Relaxed structures: Fd-3m SrPd2(111) on P63/mmc MoS2(0001)

1 cell of SrPd2(111) on 3 of MoS2(0001), with [1-10] along [1-100]; the film is strained by −0.7% and −0.7% in the plane and +0.8% along its normal. The learned potential PET-MAD placed the film on the substrate, for up to three pairs of terminations. DFT then relaxed up to 6 Å on each side of the interface, with the rest of the substrate held and the rest of the film rigid, and the same atoms of each slab alone.

The interface (12 Mo, 12 Pd, 24 S and 6 Sr atoms), relaxed in r2SCAN+rVV10:
54
Lattice="0 5.4989 0 -4.7622 -2.7494 0 0 0 50.4" pbc="T T F"
S -3.176 -1.832 7.014
S -1.589 0.918 7.014
S -0.001 3.667 7.014
Mo -1.59 -0.916 8.57
Mo -3.177 1.833 8.57
Mo -0.002 1.833 8.57
S -3.177 -1.831 10.126
S -1.589 0.918 10.126
S -0.002 3.668 10.126
S -1.587 -0.916 13.175
S -3.175 1.833 13.175
S 0 1.833 13.175
Mo -3.175 -1.833 14.731
Mo -1.587 0.916 14.731
Mo 0 3.666 14.731
S -1.587 -0.916 16.287
S -3.175 1.833 16.287
S 0 1.833 16.287
S -3.175 -1.833 19.377
S -1.587 0.916 19.377
S 0 3.666 19.377
Mo -1.587 -0.916 20.932
Mo -3.175 1.833 20.932
Mo 0 1.833 20.932
S -3.175 -1.833 22.488
S -1.587 0.916 22.488
S 0 3.666 22.488
S -4.746 -0.921 25.526
S -3.147 1.833 25.526
S -1.563 4.589 25.526
Mo -4.738 0.917 27.077
Mo -1.566 0.916 27.092
Mo -3.15 3.669 27.073
S -4.713 -0.911 28.662
S -3.17 1.855 28.667
S -1.57 4.559 28.666
Pd -4.713 0.93 30.505
Sr -1.546 0.924 31.004
Pd -3.905 -0.449 32.747
Pd -3.922 2.314 32.747
Pd -1.545 3.668 32.745
Sr -1.532 0.931 34.399
Pd -3.12 3.677 35.007
Sr -4.708 0.928 35.517
Pd -4.71 -1.82 37.257
Pd -2.328 -0.448 37.256
Pd -2.328 2.302 37.258
Sr -4.712 0.929 38.941
Pd -1.533 0.929 39.522
Sr -3.123 3.679 40.061
Pd -3.131 0.932 41.784
Pd -0.73 2.317 41.784
Pd -0.733 5.047 41.784
Sr -3.115 3.682 43.415

The strained slab of Fd-3m SrPd2(111) alone (12 Pd and 6 Sr atoms), relaxed in r2SCAN+rVV10:
18
Lattice="0 5.4989 0 -4.7622 -2.7494 0 0 0 25.92" pbc="T T F"
Pd -4.689 0.926 6.536
Sr -1.512 0.926 6.775
Pd -3.884 -0.456 8.69
Pd -3.885 2.313 8.69
Pd -1.522 3.679 8.692
Sr -1.511 0.931 10.307
Pd -3.097 3.68 10.948
Sr -4.686 0.929 11.475
Pd -4.686 -1.819 13.198
Pd -2.304 -0.447 13.197
Pd -2.304 2.303 13.199
Sr -4.689 0.93 14.882
Pd -1.51 0.93 15.464
Sr -3.1 3.68 16.003
Pd -3.108 0.933 17.725
Pd -0.707 2.318 17.725
Pd -0.709 5.048 17.725
Sr -3.091 3.683 19.356

The interface (12 Mo, 12 Pd, 24 S and 6 Sr atoms), relaxed in r2SCAN+rVV10:
54
Lattice="0 5.4989 0 -4.7622 -2.7494 0 0 0 50.4" pbc="T T F"
S -3.176 -1.832 6.761
S -1.589 0.918 6.761
S -0.001 3.667 6.761
Mo -1.59 -0.916 8.317
Mo -3.177 1.833 8.317
Mo -0.002 1.833 8.317
S -3.177 -1.831 9.873
S -1.589 0.918 9.873
S -0.002 3.668 9.873
S -1.587 -0.916 12.922
S -3.175 1.833 12.922
S 0 1.833 12.922
Mo -3.175 -1.833 14.478
Mo -1.587 0.916 14.478
Mo 0 3.666 14.478
S -1.587 -0.916 16.034
S -3.175 1.833 16.034
S 0 1.833 16.034
S -3.175 -1.833 19.124
S -1.587 0.916 19.124
S 0 3.666 19.124
Mo -1.587 -0.916 20.679
Mo -3.175 1.833 20.679
Mo 0 1.833 20.679
S -3.175 -1.833 22.235
S -1.587 0.916 22.235
S 0 3.666 22.235
S -3.175 1.832 25.249
S 0 1.828 25.249
S -1.59 4.577 25.248
Mo -4.761 0.912 26.803
Mo -1.587 0.911 26.805
Mo -3.176 3.663 26.81
S -3.176 1.812 28.365
S -0.018 1.839 28.366
S -1.572 4.586 28.366
Sr -3.177 3.658 30.8
Pd -3.168 0.904 32.583
Pd -0.8 2.271 32.575
Pd -0.797 5.035 32.584
Sr -3.176 3.651 34.239
Pd -0.002 3.649 34.821
Sr -1.589 0.901 35.378
Pd -3.97 -0.473 37.075
Pd -3.97 2.275 37.073
Pd -1.59 3.653 37.074
Sr -1.593 0.901 38.773
Pd -3.176 3.651 39.318
Sr -0.003 3.651 39.948
Pd -4.755 -1.847 41.552
Pd -2.384 -0.477 41.551
Pd -2.385 2.283 41.55
Sr -0.005 3.653 43.471
Pd -1.588 0.906 43.707

The strained slab of Fd-3m SrPd2(111) alone (12 Pd and 6 Sr atoms), relaxed in r2SCAN+rVV10:
18
Lattice="0 5.4989 0 -4.7622 -2.7494 0 0 0 25.92" pbc="T T F"
Sr -3.175 3.647 6.545
Pd -3.169 0.897 8.191
Pd -0.798 2.265 8.188
Pd -0.796 5.027 8.193
Sr -3.176 3.646 9.92
Pd 0 3.645 10.448
Sr -1.589 0.895 11.034
Pd -3.968 -0.479 12.723
Pd -3.968 2.269 12.721
Pd -1.588 3.647 12.722
Sr -1.591 0.895 14.42
Pd -3.175 3.645 14.966
Sr -0.002 3.645 15.596
Pd -4.754 -1.853 17.2
Pd -2.382 -0.483 17.199
Pd -2.384 2.277 17.198
Sr -0.003 3.647 19.119
Pd -1.587 0.9 19.355
